Relaxed structures from a DFT study of these cases:
- rutile TiO2 with 1 V for Ti and 1 N for O in 8 formula units; lowest arrangement found, stress-free
- anatase TiO2 with 1 V for Ti and 1 N for O in 8 formula units; lowest arrangement found, stress-free
- α-PbO2-type TiO2 with 1 V for Ti and 1 N for O in 8 formula units; lowest arrangement found, stress-free

They can include metastable forms, forms that only their symmetry keeps from distorting, and reference structures, such as a clean host or a free molecule. Many lattices were held, and may come from another functional. Learned potentials proposed many of the starting structures, and made any amorphous part.

A crystal, started in the rutile structure (Ti7VNO15), loosely relaxed in PBEsol with the lattice free:
{"group": "Cm", "cell": {"a": 9.204, "b": 11.718, "c": 6.467, "beta": 134.63}, "sites": [["N", "2a", 0.0827, 0.5, 0.2154], ["O", "2a", 0.075, 0, 0.208], ["O", "2a", 0.184, 0.5, 0.817], ["O", "2a", 0.1877, 0, 0.8207], ["O", "4b", 0.0734, 0.2494, 0.2063], ["O", "4b", 0.181, 0.2529, 0.814], ["O", "4b", 0.3779, 0.1258, 0.7062], ["O", "4b", 0.3779, 0.1257, 0.3156], ["O", "4b", 0.3786, 0.3787, 0.3184], ["O", "4b", 0.3786, 0.3787, 0.7046], ["Ti", "2a", 0.3973, 0, 0.5309], ["Ti", "4b", 0.356, 0.1263, 0.9893], ["Ti", "4b", 0.3737, 0.2513, 0.5064], ["Ti", "4b", 0.3907, 0.3754, 0.0227], ["V", "2a", 0.3349, 0.5, 0.4668]]}

A crystal, started in the rutile structure (Ti7VNO15), relaxed in PBEsol with the lattice free:
{"group": "Cm", "cell": {"a": 13.41, "b": 6.464, "c": 6.559, "beta": 118.93}, "sites": [["N", "2a", 0.4905, 0.5, 0.6905], ["O", "2a", 0.2417, 0.5, 0.0373], ["O", "2a", 0.2451, 0, 0.9405], ["O", "2a", 0.2501, 0, 0.5526], ["O", "2a", 0.2549, 0.5, 0.4441], ["O", "2a", 0.4932, 0.5, 0.3067], ["O", "2a", 0.4973, 0, 0.1903], ["O", "2a", 0.4995, 0, 0.8], ["O", "4b", 0.1226, 0.3038, 0.6144], ["O", "4b", 0.1226, 0.1956, 0.1288], ["O", "4b", 0.3726, 0.198, 0.3701], ["O", "4b", 0.3731, 0.3037, 0.8776], ["Ti", "2a", 0.0015, 0, 0.0199], ["Ti", "2a", 0.0016, 0.5, 0.4892], ["Ti", "2a", 0.1322, 0, 0.6252], ["Ti", "2a", 0.1329, 0.5, 0.1305], ["Ti", "2a", 0.2518, 0.5, 0.7638], ["Ti", "2a", 0.2528, 0, 0.2411], ["Ti", "2a", 0.3823, 0, 0.8709], ["V", "2a", 0.3882, 0.5, 0.4168]]}

A crystal, started in the rutile structure (Ti7VNO15), relaxed in r2SCAN+rVV10 with the lattice free:
{"group": "Cm", "cell": {"a": 13.444, "b": 6.451, "c": 6.549, "beta": 118.84}, "sites": [["N", "2a", 0.4907, 0.5, 0.6897], ["O", "2a", 0.2426, 0.5, 0.0391], ["O", "2a", 0.2459, 0, 0.9405], ["O", "2a", 0.2508, 0, 0.5529], ["O", "2a", 0.2553, 0.5, 0.4451], ["O", "2a", 0.4942, 0.5, 0.3074], ["O", "2a", 0.4982, 0, 0.1913], ["O", "2a", 0.4999, 0, 0.8009], ["O", "4b", 0.1232, 0.1954, 0.1289], ["O", "4b", 0.1232, 0.3037, 0.6154], ["O", "4b", 0.3733, 0.1977, 0.37], ["O", "4b", 0.3736, 0.3037, 0.8787], ["Ti", "2a", 0.1318, 0, 0.6228], ["Ti", "2a", 0.1321, 0.5, 0.1289], ["Ti", "2a", 0.25, 0.5, 0.763], ["Ti", "2a", 0.2509, 0, 0.2377], ["Ti", "2a", 0.3817, 0, 0.8704], ["Ti", "2a", 0.4995, 0.5, 0.0197], ["Ti", "2a", 0.4997, 0, 0.487], ["V", "2a", 0.3876, 0.5, 0.4187]]}

A crystal, started in the rutile structure (Ti7VNO15), relaxed in LDA with the lattice free:
{"group": "Cm", "cell": {"a": 13.301, "b": 6.409, "c": 6.49, "beta": 118.87}, "sites": [["N", "2a", 0.4912, 0.5, 0.6902], ["O", "2a", 0, 0.5, 0.8002], ["O", "2a", 0.2436, 0.5, 0.0403], ["O", "2a", 0.2463, 0, 0.941], ["O", "2a", 0.2504, 0, 0.5517], ["O", "2a", 0.2549, 0.5, 0.4455], ["O", "2a", 0.4933, 0.5, 0.3057], ["O", "2a", 0.498, 0, 0.1914], ["O", "4b", 0.123, 0.3034, 0.6154], ["O", "4b", 0.1231, 0.1959, 0.1285], ["O", "4b", 0.373, 0.1986, 0.3703], ["O", "4b", 0.3735, 0.3034, 0.8774], ["Ti", "2a", 0.0004, 0, 0.0173], ["Ti", "2a", 0.0004, 0.5, 0.4907], ["Ti", "2a", 0.131, 0, 0.6243], ["Ti", "2a", 0.1318, 0.5, 0.1287], ["Ti", "2a", 0.2507, 0.5, 0.762], ["Ti", "2a", 0.2516, 0, 0.242], ["Ti", "2a", 0.381, 0, 0.8723], ["V", "2a", 0.3871, 0.5, 0.4147]]}

A crystal, started in the columbite structure (1 N, 15 O, 7 Ti and 1 V atoms), loosely relaxed in PBEsol with the lattice free:
24
Lattice="-0.0231 0.0063 4.8915 4.5002 5.461 -0.0144 -4.5578 5.5088 0.0285" pbc="T T T"
O -1.216 2.107 0.408
O 3.501 4.815 0.387
O -1.028 4.856 0.398
O -1.19 7.539 0.439
Ti -0.033 0.961 1.24
Ti -2.279 3.711 1.259
Ti 2.252 3.723 1.254
V -0.139 6.416 1.352
O 1.251 2.103 2.043
O 1.017 4.857 2.006
O 1.173 7.558 2.021
O -3.502 4.86 2.072
O -1.232 3.429 2.841
O 3.476 6.137 2.825
N -1.023 6.198 2.774
O -1.273 8.926 2.879
Ti -0.007 4.577 3.692
Ti -2.353 7.346 3.718
Ti 2.192 7.262 3.676
Ti -0.023 10.039 3.69
O 1.018 6.126 4.443
O 1.242 3.389 4.497
O -3.521 6.169 4.525
O 1.2 8.881 4.484

A crystal, started in the columbite structure (1 N, 15 O, 7 Ti and 1 V atoms), loosely relaxed in PBEsol with the lattice free:
24
Lattice="0.0049 0.01 4.8935 4.5213 5.4833 0.0157 -4.5506 5.5076 0.0066" pbc="T T T"
O -1.22 2.12 0.405
O 3.486 4.837 0.431
O -1.037 4.856 0.425
N -1.211 7.655 0.437
V 2.472 3.425 1.061
Ti -0.027 0.954 1.222
Ti -2.272 3.734 1.231
Ti 0.155 6.292 1.308
O 1.228 2.119 2.038
O -3.506 4.871 2.068
O 1.023 4.858 2.113
O 1.247 7.613 2.081
O -1.275 8.945 2.803
O -1.226 3.422 2.86
O -1.033 6.165 2.888
O 3.51 6.16 2.878
Ti -2.311 7.295 3.634
Ti 0.011 4.571 3.663
Ti 2.281 7.314 3.684
Ti -0.029 10.023 3.681
O -3.506 6.178 4.511
O 1.062 6.165 4.526
O 1.219 8.919 4.521
O 1.273 3.428 4.551

A crystal, started in the columbite structure (1 N, 15 O, 7 Ti and 1 V atoms), relaxed in PBEsol with the lattice free:
24
Lattice="0.0096 -0.0096 4.8638 4.561 5.5389 -0.0018 -4.4894 5.4794 -0.0196" pbc="T T T"
O -1.229 2.101 0.397
O -0.995 4.851 0.383
O -1.202 7.614 0.401
N 3.426 4.841 0.451
Ti 0.024 0.98 1.23
Ti -2.204 3.701 1.193
V 2.377 3.777 1.178
Ti 0.05 6.478 1.206
O -3.469 4.827 2.011
O 1.104 4.832 2.001
O 1.267 7.617 2.028
O 1.21 2.075 2.087
O -1.202 3.398 2.821
O -0.978 6.139 2.821
O -1.189 8.907 2.763
O 3.534 6.185 2.857
Ti 0.054 4.525 3.621
Ti -2.238 7.277 3.629
Ti 2.294 7.309 3.641
Ti 0.07 10.05 3.607
O 1.072 6.159 4.447
O 1.275 3.408 4.495
O -3.449 6.111 4.459
O 1.278 8.925 4.46

A crystal, started in the columbite structure (1 N, 15 O, 7 Ti and 1 V atoms), loosely relaxed in r2SCAN+rVV10 with the lattice free:
24
Lattice="0.0091 -0.0085 4.8714 4.5586 5.5411 -0.001 -4.4866 5.4812 -0.0178" pbc="T T T"
O -1.224 2.106 0.395
O -0.999 4.857 0.382
O -1.198 7.619 0.402
N 3.417 4.841 0.452
Ti 0.028 0.988 1.236
Ti -2.201 3.703 1.194
V 2.379 3.783 1.177
Ti 0.051 6.48 1.212
O -3.462 4.835 2.018
O 1.105 4.839 2.009
O 1.264 7.625 2.034
O 1.206 2.082 2.094
O -1.199 3.396 2.823
O -0.983 6.139 2.824
O -1.184 8.906 2.771
O 3.529 6.184 2.862
Ti 0.055 4.526 3.626
Ti -2.236 7.278 3.64
Ti 2.292 7.312 3.647
Ti 0.071 10.051 3.608
O 1.267 3.403 4.506
O -3.445 6.111 4.472
O 1.073 6.161 4.457
O 1.273 8.925 4.469

A crystal, started in the columbite structure (1 N, 15 O, 7 Ti and 1 V atoms), loosely relaxed in LDA with the lattice free:
24
Lattice="0.0109 -0.0081 4.8294 4.5202 5.479 0.0011 -4.4596 5.4286 -0.0191" pbc="T T T"
O -1.22 2.082 0.393
O -0.99 4.805 0.384
N 3.397 4.793 0.449
O -1.199 7.54 0.401
Ti 0.023 0.966 1.22
Ti -2.199 3.658 1.189
V 2.349 3.729 1.175
Ti 0.042 6.404 1.196
O -3.446 4.787 1.995
O 1.091 4.784 1.987
O 1.252 7.543 2.013
O 1.205 2.064 2.068
O -1.188 8.818 2.749
O -1.198 3.362 2.804
O -0.974 6.076 2.804
O 3.504 6.119 2.838
Ti 0.05 4.486 3.6
Ti -2.221 7.215 3.602
Ti 2.274 7.242 3.616
Ti 0.059 9.958 3.593
O -3.426 6.052 4.424
O 1.058 6.093 4.415
O 1.261 8.83 4.431
O 1.264 3.372 4.468
